Relaxed structures: Li4BaAs2

In Li4BaAs2, one As atom in 14 was replaced by Si or Te. All runs used one cell of 49 atoms, in which the atoms and the lattice relaxed.

Li4BaAs2 (R-3m), relaxed in r2SCAN (our DFT code):
{"group": "R-3m", "cell": {"a": 4.473, "c": 25.07}, "sites": [["As", "6c", 0, 0, 0.2428], ["Ba", "3a", 0, 0, 0], ["Li", "6c", 0, 0, 0.1384], ["Li", "6c", 0, 0, 0.4343]]}

Li4BaAs2 (R-3m), relaxed in N12 (VASP):
{"group": "R-3m", "cell": {"a": 4.432, "c": 24.663}, "sites": [["As", "6c", 0, 0, 0.2435], ["Ba", "3a", 0, 0, 0], ["Li", "6c", 0, 0, 0.1384], ["Li", "6c", 0, 0, 0.4373]]}

Li4BaAs2 (R-3m), relaxed in r2SCAN+D3(BJ) (our DFT code):
{"group": "R-3m", "cell": {"a": 4.43, "c": 24.827}, "sites": [["As", "6c", 0, 0, 0.2426], ["Ba", "3a", 0, 0, 0], ["Li", "6c", 0, 0, 0.1382], ["Li", "6c", 0, 0, 0.435]]}

Si substituting for As in Li4BaAs2 (R-3m), 1 in 14, spin-polarized, relaxed in r2SCAN (our DFT code):
{"group": "R3", "cell": {"a": 11.843, "c": 25.131}, "sites": [["As", "3a", 0, 0, 0.3858], ["As", "9b", 0.0468, 0.8097, 0.5667], ["As", "9b", 0.0477, 0.8093, 0.0528], ["As", "9b", 0.1425, 0.4282, 0.3851], ["As", "9b", 0.1434, 0.4297, 0.9002], ["Ba", "3a", 0, 0, 0.1429], ["Ba", "9b", 0.0479, 0.8091, 0.8094], ["Ba", "9b", 0.1418, 0.4284, 0.1427], ["Li", "3a", 0, 0, 0.0052], ["Li", "3a", 0, 0, 0.2815], ["Li", "3a", 0, 0, 0.5772], ["Li", "3a", 0, 0, 0.7094], ["Li", "9b", 0.0472, 0.8092, 0.2439], ["Li", "9b", 0.0473, 0.8102, 0.6711], ["Li", "9b", 0.0475, 0.8094, 0.3751], ["Li", "9b", 0.0476, 0.8097, 0.9483], ["Li", "9b", 0.1404, 0.4255, 0.5776], ["Li", "9b", 0.1426, 0.4289, 0.0045], ["Li", "9b", 0.1434, 0.4291, 0.7074], ["Li", "9b", 0.1441, 0.4287, 0.2812], ["Si", "3a", 0, 0, 0.8998]]}

Si substituting for As in Li4BaAs2 (R-3m), 1 in 14, spin-polarized, relaxed in PBEsol (our DFT code):
{"group": "R3", "cell": {"a": 11.742, "c": 24.796}, "sites": [["As", "3a", 0, 0, 0.4705], ["As", "9b", 0.047, 0.237, 0.6243], ["As", "9b", 0.0476, 0.2386, 0.138], ["As", "9b", 0.1426, 0.7145, 0.4701], ["As", "9b", 0.1431, 0.7136, 0.9578], ["Ba", "3a", 0, 0, 0.7144], ["Ba", "9b", 0.0466, 0.2383, 0.3812], ["Ba", "9b", 0.1425, 0.7146, 0.7144], ["Li", "3a", 0, 0, 0.1481], ["Li", "3a", 0, 0, 0.2791], ["Li", "3a", 0, 0, 0.5758], ["Li", "3a", 0, 0, 0.8523], ["Li", "9b", 0.0472, 0.2378, 0.5192], ["Li", "9b", 0.0477, 0.2374, 0.8174], ["Li", "9b", 0.0481, 0.2404, 0.9457], ["Li", "9b", 0.0484, 0.2381, 0.2427], ["Li", "9b", 0.1424, 0.7138, 0.2791], ["Li", "9b", 0.1427, 0.7141, 0.1493], ["Li", "9b", 0.1434, 0.7139, 0.8526], ["Li", "9b", 0.1434, 0.7142, 0.5755], ["Si", "3a", 0, 0, 0.9583]]}

Si substituting for As in Li4BaAs2 (R-3m), 1 in 14, spin-polarized, relaxed in N12 (VASP):
{"group": "R3", "cell": {"a": 11.715, "c": 24.731}, "sites": [["As", "3a", 0, 0, 0.1849], ["As", "9b", 0.0466, 0.237, 0.3383], ["As", "9b", 0.0474, 0.2385, 0.8524], ["As", "9b", 0.1422, 0.7146, 0.1842], ["As", "9b", 0.1433, 0.714, 0.672], ["Ba", "3a", 0, 0, 0.4289], ["Ba", "9b", 0.0469, 0.2386, 0.0954], ["Ba", "9b", 0.1438, 0.7145, 0.4282], ["Li", "3a", 0, 0, 0.2899], ["Li", "3a", 0, 0, 0.5679], ["Li", "3a", 0, 0, 0.8653], ["Li", "3a", 0, 0, 0.9908], ["Li", "9b", 0.0476, 0.2381, 0.2336], ["Li", "9b", 0.0476, 0.2367, 0.5345], ["Li", "9b", 0.0476, 0.2383, 0.957], ["Li", "9b", 0.0478, 0.2385, 0.6582], ["Li", "9b", 0.1414, 0.7131, 0.9905], ["Li", "9b", 0.1428, 0.7143, 0.8657], ["Li", "9b", 0.1428, 0.7137, 0.567], ["Li", "9b", 0.1461, 0.7137, 0.2895], ["Si", "3a", 0, 0, 0.6726]]}

Si substituting for As in Li4BaAs2 (R-3m), 1 in 14, spin-polarized, relaxed in r2SCAN+D3(BJ) (our DFT code):
{"group": "R3", "cell": {"a": 11.732, "c": 24.886}, "sites": [["As", "3a", 0, 0, 0.4715], ["As", "9b", 0.047, 0.237, 0.6234], ["As", "9b", 0.0476, 0.2385, 0.1388], ["As", "9b", 0.1426, 0.7144, 0.4712], ["As", "9b", 0.143, 0.7135, 0.9569], ["Ba", "3a", 0, 0, 0.7142], ["Ba", "9b", 0.0466, 0.2383, 0.3811], ["Ba", "9b", 0.1424, 0.7146, 0.7144], ["Li", "3a", 0, 0, 0.1484], ["Li", "3a", 0, 0, 0.2792], ["Li", "3a", 0, 0, 0.5758], ["Li", "3a", 0, 0, 0.8518], ["Li", "9b", 0.0471, 0.2378, 0.5191], ["Li", "9b", 0.0477, 0.2375, 0.8172], ["Li", "9b", 0.0482, 0.241, 0.9456], ["Li", "9b", 0.0486, 0.238, 0.2428], ["Li", "9b", 0.1426, 0.714, 0.2793], ["Li", "9b", 0.1427, 0.7142, 0.1494], ["Li", "9b", 0.1428, 0.7143, 0.5757], ["Li", "9b", 0.1435, 0.714, 0.8525], ["Si", "3a", 0, 0, 0.9571]]}

Si substituting for As in Li4BaAs2 (R-3m), 1 in 14, spin-polarized, relaxed in HSE06 (our DFT code):
{"group": "R3", "cell": {"a": 11.807, "c": 25.093}, "sites": [["As", "3a", 0, 0, 0.4713], ["As", "9b", 0.0477, 0.2386, 0.1389], ["As", "9b", 0.0483, 0.2381, 0.6236], ["As", "9b", 0.1426, 0.7142, 0.9571], ["As", "9b", 0.1428, 0.7147, 0.4708], ["Ba", "3a", 0, 0, 0.7147], ["Ba", "9b", 0.0462, 0.2381, 0.3813], ["Ba", "9b", 0.1419, 0.7144, 0.715], ["Li", "3a", 0, 0, 0.148], ["Li", "3a", 0, 0, 0.2791], ["Li", "3a", 0, 0, 0.5755], ["Li", "3a", 0, 0, 0.8525], ["Li", "9b", 0.0469, 0.2379, 0.519], ["Li", "9b", 0.0477, 0.2375, 0.8169], ["Li", "9b", 0.0485, 0.242, 0.9451], ["Li", "9b", 0.0492, 0.2383, 0.2426], ["Li", "9b", 0.1411, 0.7151, 0.5748], ["Li", "9b", 0.1427, 0.714, 0.1495], ["Li", "9b", 0.1432, 0.7146, 0.2798], ["Li", "9b", 0.1439, 0.7142, 0.8525], ["Si", "3a", 0, 0, 0.9585]]}

Te substituting for As in Li4BaAs2 (R-3m), 1 in 14, relaxed in r2SCAN (our DFT code):
{"group": "R3", "cell": {"a": 11.85, "c": 25.274}, "sites": [["As", "3a", 0, 0, 0.814], ["As", "9b", 0.0461, 0.8083, 0.9954], ["As", "9b", 0.0477, 0.8108, 0.4802], ["As", "9b", 0.1437, 0.4287, 0.8144], ["As", "9b", 0.1444, 0.4282, 0.3285], ["Ba", "3a", 0, 0, 0.5722], ["Ba", "9b", 0.0491, 0.8032, 0.2356], ["Ba", "9b", 0.142, 0.4297, 0.5708], ["Li", "3a", 0, 0, 0.0045], ["Li", "3a", 0, 0, 0.139], ["Li", "3a", 0, 0, 0.4396], ["Li", "3a", 0, 0, 0.7106], ["Li", "9b", 0.0464, 0.8089, 0.8032], ["Li", "9b", 0.049, 0.8126, 0.0993], ["Li", "9b", 0.0505, 0.8133, 0.6705], ["Li", "9b", 0.0506, 0.7983, 0.3778], ["Li", "9b", 0.1325, 0.4153, 0.007], ["Li", "9b", 0.1411, 0.4271, 0.1375], ["Li", "9b", 0.1418, 0.4301, 0.4328], ["Li", "9b", 0.149, 0.43, 0.7107], ["Te", "3a", 0, 0, 0.3291]]}

Te substituting for As in Li4BaAs2 (R-3m), 1 in 14, relaxed in PBEsol (our DFT code):
{"group": "R3", "cell": {"a": 11.753, "c": 24.899}, "sites": [["As", "3a", 0, 0, 0.8149], ["As", "9b", 0.0462, 0.8084, 0.9945], ["As", "9b", 0.0478, 0.8109, 0.481], ["As", "9b", 0.1437, 0.4287, 0.8153], ["As", "9b", 0.1443, 0.4281, 0.3276], ["Ba", "3a", 0, 0, 0.5721], ["Ba", "9b", 0.049, 0.8032, 0.2356], ["Ba", "9b", 0.1419, 0.4297, 0.5708], ["Li", "3a", 0, 0, 0.0053], ["Li", "3a", 0, 0, 0.1383], ["Li", "3a", 0, 0, 0.4391], ["Li", "3a", 0, 0, 0.7105], ["Li", "9b", 0.0465, 0.8089, 0.8024], ["Li", "9b", 0.0489, 0.8123, 0.0993], ["Li", "9b", 0.0503, 0.7992, 0.3775], ["Li", "9b", 0.0504, 0.8131, 0.6712], ["Li", "9b", 0.1333, 0.4163, 0.008], ["Li", "9b", 0.1413, 0.4272, 0.137], ["Li", "9b", 0.1418, 0.4298, 0.4328], ["Li", "9b", 0.1486, 0.4299, 0.7106], ["Te", "3a", 0, 0, 0.3283]]}

Te substituting for As in Li4BaAs2 (R-3m), 1 in 14, relaxed in N12 (VASP):
{"group": "R3", "cell": {"a": 11.746, "c": 24.854}, "sites": [["As", "3a", 0, 0, 0.1851], ["As", "9b", 0.0483, 0.2379, 0.8514], ["As", "9b", 0.0494, 0.2386, 0.3391], ["As", "9b", 0.1417, 0.713, 0.6723], ["As", "9b", 0.1444, 0.7146, 0.1857], ["Ba", "3a", 0, 0, 0.4278], ["Ba", "9b", 0.0456, 0.2368, 0.0958], ["Ba", "9b", 0.1365, 0.7155, 0.4312], ["Li", "3a", 0, 0, 0.2891], ["Li", "3a", 0, 0, 0.5612], ["Li", "3a", 0, 0, 0.8644], ["Li", "3a", 0, 0, 0.9924], ["Li", "9b", 0.0455, 0.2372, 0.2343], ["Li", "9b", 0.0475, 0.2396, 0.5313], ["Li", "9b", 0.0503, 0.2505, 0.656], ["Li", "9b", 0.0521, 0.2368, 0.9557], ["Li", "9b", 0.133, 0.7169, 0.2889], ["Li", "9b", 0.1423, 0.7131, 0.8667], ["Li", "9b", 0.1454, 0.7158, 0.5679], ["Li", "9b", 0.1465, 0.717, 0.9933], ["Te", "3a", 0, 0, 0.6713]]}

Te substituting for As in Li4BaAs2 (R-3m), 1 in 14, relaxed in r2SCAN+D3(BJ) (our DFT code):
{"group": "R3", "cell": {"a": 11.736, "c": 25.02}, "sites": [["As", "3a", 0, 0, 0.1861], ["As", "9b", 0.0483, 0.238, 0.8525], ["As", "9b", 0.0494, 0.2385, 0.338], ["As", "9b", 0.1417, 0.7128, 0.6711], ["As", "9b", 0.1443, 0.7145, 0.1867], ["Ba", "3a", 0, 0, 0.4279], ["Ba", "9b", 0.0456, 0.237, 0.0958], ["Ba", "9b", 0.1365, 0.7157, 0.4311], ["Li", "3a", 0, 0, 0.2896], ["Li", "3a", 0, 0, 0.5605], ["Li", "3a", 0, 0, 0.8617], ["Li", "3a", 0, 0, 0.9948], ["Li", "9b", 0.0452, 0.2367, 0.2338], ["Li", "9b", 0.0474, 0.2396, 0.5298], ["Li", "9b", 0.0505, 0.251, 0.6588], ["Li", "9b", 0.0521, 0.2368, 0.9561], ["Li", "9b", 0.1319, 0.7172, 0.2891], ["Li", "9b", 0.1423, 0.7132, 0.8641], ["Li", "9b", 0.1458, 0.7155, 0.5673], ["Li", "9b", 0.1465, 0.7171, 0.9955], ["Te", "3a", 0, 0, 0.6707]]}

Te substituting for As in Li4BaAs2 (R-3m), 1 in 14, relaxed in HSE06 (our DFT code):
{"group": "R3", "cell": {"a": 11.817, "c": 25.182}, "sites": [["As", "3a", 0, 0, 0.8141], ["As", "9b", 0.0461, 0.8083, 0.9953], ["As", "9b", 0.0477, 0.8108, 0.4803], ["As", "9b", 0.1437, 0.4288, 0.8144], ["As", "9b", 0.1444, 0.4281, 0.3284], ["Ba", "3a", 0, 0, 0.5721], ["Ba", "9b", 0.0491, 0.8033, 0.2356], ["Ba", "9b", 0.1417, 0.4298, 0.5708], ["Li", "3a", 0, 0, 0.0053], ["Li", "3a", 0, 0, 0.1382], ["Li", "3a", 0, 0, 0.4394], ["Li", "3a", 0, 0, 0.7105], ["Li", "9b", 0.0464, 0.8089, 0.8027], ["Li", "9b", 0.0489, 0.8124, 0.0993], ["Li", "9b", 0.0505, 0.8133, 0.6712], ["Li", "9b", 0.0506, 0.7983, 0.3777], ["Li", "9b", 0.1329, 0.4158, 0.0077], ["Li", "9b", 0.1412, 0.4272, 0.1369], ["Li", "9b", 0.1418, 0.43, 0.4328], ["Li", "9b", 0.1487, 0.43, 0.7106], ["Te", "3a", 0, 0, 0.3291]]}
